Relaxed structures from a DFT study of the etch step *TiBr + HBr(g) → *TiBr-Br + H (on 1 O) (HBr splitting its H-Br bond; once the site has reacted with 1 HBr) on bare anatase TiO2(101)

They can include metastable forms, forms that only their symmetry keeps from distorting, and reference structures, such as a clean host or a free molecule. Many lattices were held, and may come from another functional. Learned potentials proposed many of the starting structures, and made any amorphous part.

A slab (2 Br, 2 H, 96 O and 48 Ti atoms), relaxed in r2SCAN+rVV10 with the first 36 atoms held:
148
Lattice="11.3252 0 0 0 10.2475 0 0 0 27.5" pbc="T T F"
O 3.773 1.525 6
O 7.548 1.525 6
O 11.323 1.525 6
O 1.885 6.649 6
O 5.661 6.649 6
O 9.436 6.649 6
O 1.886 3.627 6.66
O 5.661 3.627 6.66
O 9.436 3.627 6.66
O 3.773 8.751 6.66
O 7.548 8.751 6.66
O 11.323 8.751 6.66
Ti 3.774 3.12 6.878
Ti 7.549 3.12 6.878
Ti 11.324 3.12 6.878
Ti 1.886 8.243 6.878
Ti 5.661 8.243 6.878
Ti 9.436 8.243 6.878
Ti 3.773 0.345 7.408
Ti 7.548 0.345 7.408
Ti 11.323 0.345 7.408
O 3.773 5.083 7.402
O 7.548 5.083 7.402
O 11.323 5.083 7.402
Ti 1.885 5.469 7.408
Ti 5.66 5.469 7.408
Ti 9.435 5.469 7.408
O 1.886 10.207 7.402
O 5.661 10.207 7.402
O 9.436 10.207 7.402
O 3.773 2.171 8.378
O 7.549 2.171 8.378
O 11.324 2.171 8.378
O 1.886 7.295 8.378
O 5.661 7.295 8.378
O 9.436 7.295 8.378
O 3.774 10.167 9.449
O 7.549 10.167 9.449
O 11.324 10.169 9.449
O 1.885 5.034 9.463
O 5.662 5.038 9.452
O 9.438 5.035 9.459
Ti 3.773 1.682 10.309
Ti 7.551 1.673 10.319
Ti 11.324 1.672 10.319
Ti 1.884 6.773 10.317
Ti 5.666 6.794 10.321
Ti 9.438 6.782 10.32
O 1.888 2.072 10.375
O 5.66 2.073 10.369
O 9.437 2.072 10.374
O -0.001 7.188 10.373
O 3.773 7.191 10.369
O 7.55 7.191 10.37
O 1.886 8.689 10.93
O 5.661 8.688 10.938
O 9.437 8.689 10.934
O 0 3.563 10.959
O 3.774 3.563 10.955
O 7.549 3.564 10.955
Ti 1.884 3.943 11.036
Ti 9.437 3.947 11.018
Ti 5.663 3.953 10.996
Ti 0 9.069 10.986
Ti 3.767 9.062 10.977
Ti 7.552 9.072 10.987
O 0.002 0.616 11.843
O 3.768 0.615 11.841
O 7.551 0.614 11.84
O 5.661 5.735 11.843
O 9.433 5.732 11.848
O 1.889 5.734 11.852
O 0.004 8.662 12.943
O 1.885 3.524 13
O 5.66 3.535 12.968
O 9.443 3.526 12.99
O 3.77 8.661 12.951
O 7.553 8.662 12.952
Ti 3.769 0.235 13.756
Ti 7.55 0.206 13.802
Ti 11.32 0.211 13.797
Ti 1.878 5.286 13.816
Ti 5.675 5.322 13.815
Ti 9.438 5.302 13.818
O 1.888 0.592 13.881
O 5.658 0.596 13.854
O 9.437 0.593 13.871
O 0 5.701 13.855
O 3.773 5.704 13.864
O 7.551 5.701 13.862
O 7.549 2.079 14.442
O 1.89 7.2 14.437
O 5.664 7.2 14.42
O 9.436 7.202 14.418
Ti 3.767 7.574 14.449
O 3.776 2.076 14.463
O 11.323 2.069 14.49
Ti 5.664 2.484 14.497
Ti 0 7.594 14.46
Ti 7.557 7.607 14.477
Ti 1.88 2.458 14.61
Ti 9.433 2.47 14.561
O 3.783 9.367 15.328
O 7.539 9.362 15.335
O 11.318 9.354 15.319
O 5.662 4.247 15.357
O 9.435 4.25 15.37
O 1.876 4.256 15.377
O 5.696 2.017 16.443
O 3.812 7.141 16.442
O 7.549 7.123 16.428
O 11.311 7.123 16.404
O 1.903 2.024 16.521
O 9.394 2.012 16.497
Ti 3.743 9.081 17.221
Ti 11.306 8.989 17.325
O 1.892 9.376 17.321
O 9.427 9.371 17.346
Ti 1.851 3.809 17.404
Ti 5.68 3.84 17.403
Ti 9.435 3.829 17.412
O 7.535 4.238 17.415
O 11.319 4.232 17.41
O 3.768 4.27 17.375
Ti 7.548 8.967 17.376
O 5.655 9.347 17.367
Ti 5.68 1.063 17.941
Ti 3.763 6.125 17.883
Ti 7.556 6.2 17.941
Ti 11.318 6.212 17.923
O 11.318 0.594 18.049
O 3.795 0.566 18.081
Ti 9.429 1.057 18.069
O 1.887 5.709 18.149
O 9.433 5.703 18.147
O 7.531 0.548 18.174
Ti 1.865 1.047 18.175
O 5.641 5.7 18.17
O 5.639 2.671 18.808
O 9.432 2.714 18.842
O 0.011 7.824 18.757
O 7.544 7.803 18.796
O 1.881 2.729 18.866
O 3.678 7.837 18.851
H 3.076 8.172 19.543
Br 1.864 10.191 20.549
H 11.156 10.186 20.649
Br 9.64 10.244 20.683

A slab (2 Br, 2 H, 96 O and 48 Ti atoms), relaxed in r2SCAN+rVV10 with the first 36 atoms held:
148
Lattice="11.3252 0 0 0 10.2475 0 0 0 27.5" pbc="T T F"
O 3.773 1.525 6
O 7.548 1.525 6
O 11.323 1.525 6
O 1.885 6.649 6
O 5.661 6.649 6
O 9.436 6.649 6
O 1.886 3.627 6.66
O 5.661 3.627 6.66
O 9.436 3.627 6.66
O 3.773 8.751 6.66
O 7.548 8.751 6.66
O 11.323 8.751 6.66
Ti 3.774 3.12 6.878
Ti 7.549 3.12 6.878
Ti 11.324 3.12 6.878
Ti 1.886 8.243 6.878
Ti 5.661 8.243 6.878
Ti 9.436 8.243 6.878
Ti 3.773 0.345 7.408
Ti 7.548 0.345 7.408
Ti 11.323 0.345 7.408
O 3.773 5.083 7.402
O 7.548 5.083 7.402
O 11.323 5.083 7.402
Ti 1.885 5.469 7.408
Ti 5.66 5.469 7.408
Ti 9.435 5.469 7.408
O 1.886 10.207 7.402
O 5.661 10.207 7.402
O 9.436 10.207 7.402
O 3.773 2.171 8.378
O 7.549 2.171 8.378
O 11.324 2.171 8.378
O 1.886 7.295 8.378
O 5.661 7.295 8.378
O 9.436 7.295 8.378
O 5.66 5.042 9.448
O 1.887 5.039 9.464
O 9.439 5.044 9.451
O 3.773 10.166 9.454
O 7.551 10.165 9.451
O 11.323 10.163 9.469
Ti 11.322 1.643 10.316
Ti 3.774 1.683 10.309
Ti 7.554 1.675 10.32
Ti 1.879 6.779 10.304
Ti 5.665 6.802 10.318
Ti 9.441 6.8 10.32
O 1.887 2.069 10.376
O 5.66 2.073 10.369
O 9.439 2.069 10.375
O 0.002 7.194 10.38
O 3.771 7.197 10.369
O 7.549 7.2 10.367
O 0.001 3.567 10.943
O 3.773 3.565 10.946
O 7.551 3.567 10.944
O 1.887 8.689 10.949
Ti 1.876 3.928 11.036
Ti 5.664 3.954 10.987
Ti 9.446 3.952 10.992
O 5.66 8.69 10.95
O 9.438 8.689 10.955
Ti 3.765 9.064 10.987
Ti 7.552 9.077 10.993
Ti 0.005 9.062 11.061
O 3.765 0.621 11.846
O 7.545 0.616 11.84
O 5.661 5.742 11.835
O 9.44 5.744 11.841
O 0.012 0.62 11.859
O 1.88 5.74 11.851
O 1.885 3.535 13
O 5.654 3.55 12.955
O 9.456 3.55 12.955
O 0.007 8.663 13.003
O 3.764 8.672 12.965
O 7.558 8.67 12.965
Ti 7.557 0.215 13.805
Ti 11.321 0.166 13.813
Ti 3.776 0.25 13.759
Ti 1.87 5.324 13.763
Ti 5.673 5.345 13.799
Ti 9.44 5.346 13.804
O 3.769 5.731 13.849
O 7.55 5.73 13.849
O 1.888 0.598 13.906
O 5.658 0.599 13.861
O 9.442 0.597 13.86
O 0.002 5.723 13.885
O 7.551 2.099 14.394
O 5.663 7.217 14.422
O 0.002 2.087 14.479
O 3.778 2.086 14.465
Ti 5.672 2.5 14.48
Ti 9.449 2.491 14.479
O 1.89 7.205 14.488
O 9.435 7.207 14.47
Ti 3.765 7.586 14.465
Ti 7.552 7.623 14.497
Ti 1.872 2.443 14.617
Ti 0.004 7.573 14.659
O 5.658 4.266 15.336
O 9.421 4.26 15.334
O 3.768 9.389 15.341
O 7.547 9.386 15.348
O 1.885 4.281 15.354
O 11.315 9.389 15.374
O 5.734 2.044 16.426
O 9.383 2.038 16.418
O 7.517 7.152 16.448
O 3.854 7.178 16.45
O 11.309 7.168 16.532
O 1.899 2.097 16.561
Ti 1.814 3.947 17.248
Ti 3.787 9.123 17.223
O 3.775 4.312 17.337
O 11.308 4.316 17.342
Ti 5.669 3.869 17.378
Ti 9.426 3.899 17.361
O 7.528 4.271 17.37
Ti 11.283 8.942 17.375
Ti 7.555 8.977 17.395
O 1.874 9.44 17.38
O 5.659 9.366 17.382
O 9.42 9.373 17.391
Ti 5.69 1.104 17.929
Ti 9.416 1.115 17.93
Ti 3.778 6.158 17.888
O 3.807 0.622 18.001
Ti 7.535 6.219 17.962
O 11.28 0.627 18.1
O 9.393 5.727 18.144
O 1.917 5.753 18.084
O 7.544 0.575 18.173
Ti 1.821 0.966 18.176
O 5.644 5.706 18.202
Ti 11.304 6.182 18.313
O 5.629 2.704 18.792
O 9.435 2.727 18.773
O 7.532 7.827 18.816
O 3.683 7.879 18.846
O 1.809 2.842 18.879
O 0 7.905 18.871
H 3.128 8.224 19.57
H 1.425 3.192 19.704
Br 2.029 0.166 20.507
Br 0.115 5.181 20.567

A slab (2 Br, 2 H, 96 O and 48 Ti atoms), relaxed in r2SCAN+rVV10 with the first 36 atoms held:
148
Lattice="11.3252 0 0 0 10.2475 0 0 0 27.5" pbc="T T F"
O 3.773 1.525 6
O 7.548 1.525 6
O 11.323 1.525 6
O 1.885 6.649 6
O 5.661 6.649 6
O 9.436 6.649 6
O 1.886 3.627 6.66
O 5.661 3.627 6.66
O 9.436 3.627 6.66
O 3.773 8.751 6.66
O 7.548 8.751 6.66
O 11.323 8.751 6.66
Ti 3.774 3.12 6.878
Ti 7.549 3.12 6.878
Ti 11.324 3.12 6.878
Ti 1.886 8.243 6.878
Ti 5.661 8.243 6.878
Ti 9.436 8.243 6.878
Ti 3.773 0.345 7.408
Ti 7.548 0.345 7.408
Ti 11.323 0.345 7.408
O 3.773 5.083 7.402
O 7.548 5.083 7.402
O 11.323 5.083 7.402
Ti 1.885 5.469 7.408
Ti 5.66 5.469 7.408
Ti 9.435 5.469 7.408
O 1.886 10.207 7.402
O 5.661 10.207 7.402
O 9.436 10.207 7.402
O 3.773 2.171 8.378
O 7.549 2.171 8.378
O 11.324 2.171 8.378
O 1.886 7.295 8.378
O 5.661 7.295 8.378
O 9.436 7.295 8.378
O 3.774 10.168 9.448
O 7.549 10.168 9.448
O 11.324 10.169 9.45
O 1.885 5.033 9.468
O 5.662 5.037 9.451
O 9.438 5.034 9.459
Ti 0 1.672 10.319
Ti 3.771 1.683 10.308
Ti 7.552 1.677 10.316
Ti 1.883 6.762 10.316
Ti 5.663 6.794 10.321
Ti 9.441 6.783 10.322
O 1.888 2.072 10.378
O 5.661 2.073 10.37
O 9.437 2.073 10.375
O 0 7.187 10.373
O 3.772 7.19 10.368
O 7.55 7.19 10.368
O 1.886 8.69 10.929
O 5.661 8.687 10.934
O 9.438 8.688 10.931
O -0.001 3.563 10.963
O 3.774 3.563 10.957
O 7.55 3.564 10.956
Ti 5.662 3.953 10.996
Ti 9.439 3.95 11.017
Ti 0.003 9.069 10.986
Ti 3.763 9.06 10.975
Ti 7.552 9.067 10.979
Ti 1.884 3.939 11.059
O 0.004 0.615 11.844
O 3.767 0.616 11.84
O 7.551 0.613 11.84
O 5.661 5.736 11.842
O 9.436 5.732 11.85
O 1.888 5.736 11.857
O 0.002 8.662 12.944
O 3.769 8.662 12.946
O 7.555 8.66 12.944
O 1.885 3.526 13.011
O 5.66 3.536 12.969
O 9.444 3.526 12.994
Ti 3.765 0.238 13.751
Ti 7.552 0.216 13.784
Ti 11.323 0.209 13.799
Ti 1.878 5.268 13.821
Ti 5.671 5.322 13.815
Ti 9.444 5.303 13.826
O 1.889 0.59 13.892
O 5.66 0.598 13.854
O 9.437 0.592 13.873
O 0 5.697 13.862
O 3.772 5.7 13.865
O 7.553 5.7 13.857
O 7.551 2.078 14.443
O 1.89 7.202 14.431
O 5.663 7.2 14.413
O 9.437 7.199 14.425
Ti 3.761 7.573 14.443
O 3.776 2.076 14.467
O 11.323 2.068 14.491
Ti 5.662 2.484 14.496
Ti 0.007 7.595 14.463
Ti 7.556 7.596 14.458
Ti 9.437 2.474 14.555
Ti 1.881 2.443 14.669
O 3.784 9.363 15.321
O 7.538 9.355 15.324
O 11.32 9.354 15.322
O 9.436 4.248 15.379
O 1.877 4.258 15.393
O 5.666 4.254 15.359
O 5.695 2.033 16.436
O 3.803 7.137 16.437
O 7.533 7.119 16.425
O 11.323 7.121 16.406
O 1.893 2.027 16.541
O 9.41 2.014 16.5
Ti 3.736 9.086 17.209
Ti 7.541 8.988 17.309
Ti 11.312 8.989 17.336
O 1.886 9.381 17.327
O 9.429 9.373 17.326
Ti 1.858 3.786 17.418
Ti 5.683 3.849 17.405
Ti 9.441 3.825 17.43
O 11.32 4.222 17.434
O 3.774 4.27 17.394
O 7.544 4.251 17.427
O 5.657 9.339 17.36
Ti 5.673 1.069 17.926
Ti 3.758 6.133 17.885
Ti 0.004 6.208 17.923
Ti 7.561 6.209 17.941
O 3.8 0.577 18.039
Ti 9.431 1.051 18.046
O 7.526 0.55 18.108
O 11.309 0.578 18.106
O 1.891 5.711 18.153
O 5.651 5.714 18.172
O 9.437 5.702 18.153
Ti 1.864 1.013 18.295
O 5.65 2.671 18.804
O 3.691 7.846 18.84
O 7.61 7.835 18.8
O 11.322 7.819 18.762
O 1.884 2.726 18.895
O 9.428 2.688 18.857
H 3.137 8.221 19.556
H 8.525 8.841 19.961
Br 2.015 10.183 20.529
Br 9.263 9.911 20.642

A slab (2 Br, 2 H, 96 O and 48 Ti atoms), relaxed in r2SCAN+rVV10 with the first 36 atoms held:
148
Lattice="11.3252 0 0 0 10.2475 0 0 0 27.5" pbc="T T F"
O 3.773 1.525 6
O 7.548 1.525 6
O 11.323 1.525 6
O 1.885 6.649 6
O 5.661 6.649 6
O 9.436 6.649 6
O 1.886 3.627 6.66
O 5.661 3.627 6.66
O 9.436 3.627 6.66
O 3.773 8.751 6.66
O 7.548 8.751 6.66
O 11.323 8.751 6.66
Ti 3.774 3.12 6.878
Ti 7.549 3.12 6.878
Ti 11.324 3.12 6.878
Ti 1.886 8.243 6.878
Ti 5.661 8.243 6.878
Ti 9.436 8.243 6.878
Ti 3.773 0.345 7.408
Ti 7.548 0.345 7.408
Ti 11.323 0.345 7.408
O 3.773 5.083 7.402
O 7.548 5.083 7.402
O 11.323 5.083 7.402
Ti 1.885 5.469 7.408
Ti 5.66 5.469 7.408
Ti 9.435 5.469 7.408
O 1.886 10.207 7.402
O 5.661 10.207 7.402
O 9.436 10.207 7.402
O 3.773 2.171 8.378
O 7.549 2.171 8.378
O 11.324 2.171 8.378
O 1.886 7.295 8.378
O 5.661 7.295 8.378
O 9.436 7.295 8.378
O 7.549 10.171 9.449
O 11.323 10.171 9.448
O 1.888 5.034 9.468
O 5.66 5.035 9.47
O 9.435 5.038 9.454
O 3.773 10.172 9.451
Ti 0 1.687 10.308
Ti 3.775 1.686 10.308
Ti 7.546 1.677 10.319
Ti 1.889 6.77 10.317
Ti 5.663 6.762 10.315
Ti 9.431 6.797 10.321
O 1.887 2.076 10.377
O 5.66 2.076 10.379
O 9.438 2.076 10.372
O 0 7.192 10.367
O 3.774 7.189 10.37
O 7.546 7.191 10.37
O 1.887 8.689 10.929
O 5.659 8.693 10.929
O 9.436 8.689 10.935
O -0.001 3.566 10.96
O 3.773 3.563 10.968
O 7.549 3.566 10.963
Ti 9.434 3.957 10.999
Ti 0.005 9.061 10.973
Ti 3.777 9.06 10.977
Ti 7.537 9.072 10.984
Ti 1.887 3.945 11.054
Ti 5.662 3.941 11.068
O 0.009 0.62 11.838
O 3.774 0.622 11.843
O 7.543 0.619 11.84
O 9.437 5.741 11.843
O 1.887 5.74 11.855
O 5.66 5.742 11.859
O 0.003 8.67 12.944
O 3.771 8.671 12.946
O 7.54 8.671 12.946
O 1.888 3.534 13.013
O 5.656 3.538 13.014
O 9.436 3.546 12.973
Ti 0.005 0.253 13.746
Ti 3.78 0.255 13.75
Ti 7.545 0.221 13.794
Ti 1.889 5.283 13.82
Ti 5.667 5.279 13.822
Ti 9.424 5.335 13.817
O 1.888 0.605 13.889
O 5.66 0.603 13.891
O 9.441 0.612 13.85
O 0 5.713 13.86
O 3.774 5.709 13.867
O 7.545 5.711 13.859
O 1.884 7.21 14.432
O 5.657 7.213 14.433
O 9.435 7.211 14.417
Ti 0.007 7.585 14.44
Ti 3.775 7.583 14.442
O 3.775 2.078 14.501
O 7.55 2.087 14.457
O 11.324 2.086 14.463
Ti 9.431 2.495 14.501
Ti 7.533 7.611 14.468
Ti 1.888 2.46 14.658
Ti 5.669 2.453 14.683
O 3.778 9.376 15.314
O 7.565 9.372 15.324
O 11.317 9.377 15.315
O 1.896 4.275 15.391
O 5.671 4.274 15.397
O 9.439 4.269 15.361
O 9.413 2.052 16.44
O 7.55 7.14 16.416
O 3.753 7.162 16.437
O 11.304 7.155 16.44
O 5.694 2.049 16.545
O 1.863 2.056 16.542
Ti 0.038 9.104 17.201
Ti 3.815 9.129 17.197
Ti 7.563 9.001 17.346
O 1.888 9.396 17.322
O 5.667 9.41 17.327
Ti 1.903 3.803 17.415
Ti 5.692 3.804 17.422
Ti 9.424 3.866 17.405
O 0.018 4.294 17.401
O 3.784 4.285 17.411
O 7.564 4.253 17.438
O 9.445 9.367 17.355
Ti 9.423 1.089 17.934
Ti 0.018 6.162 17.893
Ti 3.786 6.163 17.886
Ti 7.541 6.232 17.936
O 3.772 0.618 18.037
O 11.302 0.597 18.035
O 7.581 0.585 18.123
O 1.904 5.745 18.168
O 5.662 5.735 18.151
O 9.461 5.73 18.153
Ti 1.892 1.035 18.285
Ti 5.684 1.026 18.325
O 9.466 2.695 18.806
O 7.55 7.836 18.776
O 0.078 7.869 18.841
O 3.833 7.88 18.822
O 1.907 2.751 18.893
O 5.668 2.751 18.899
H 0.612 8.259 19.565
H 4.274 8.279 19.598
Br 1.775 10.189 20.512
Br 5.582 10.214 20.533
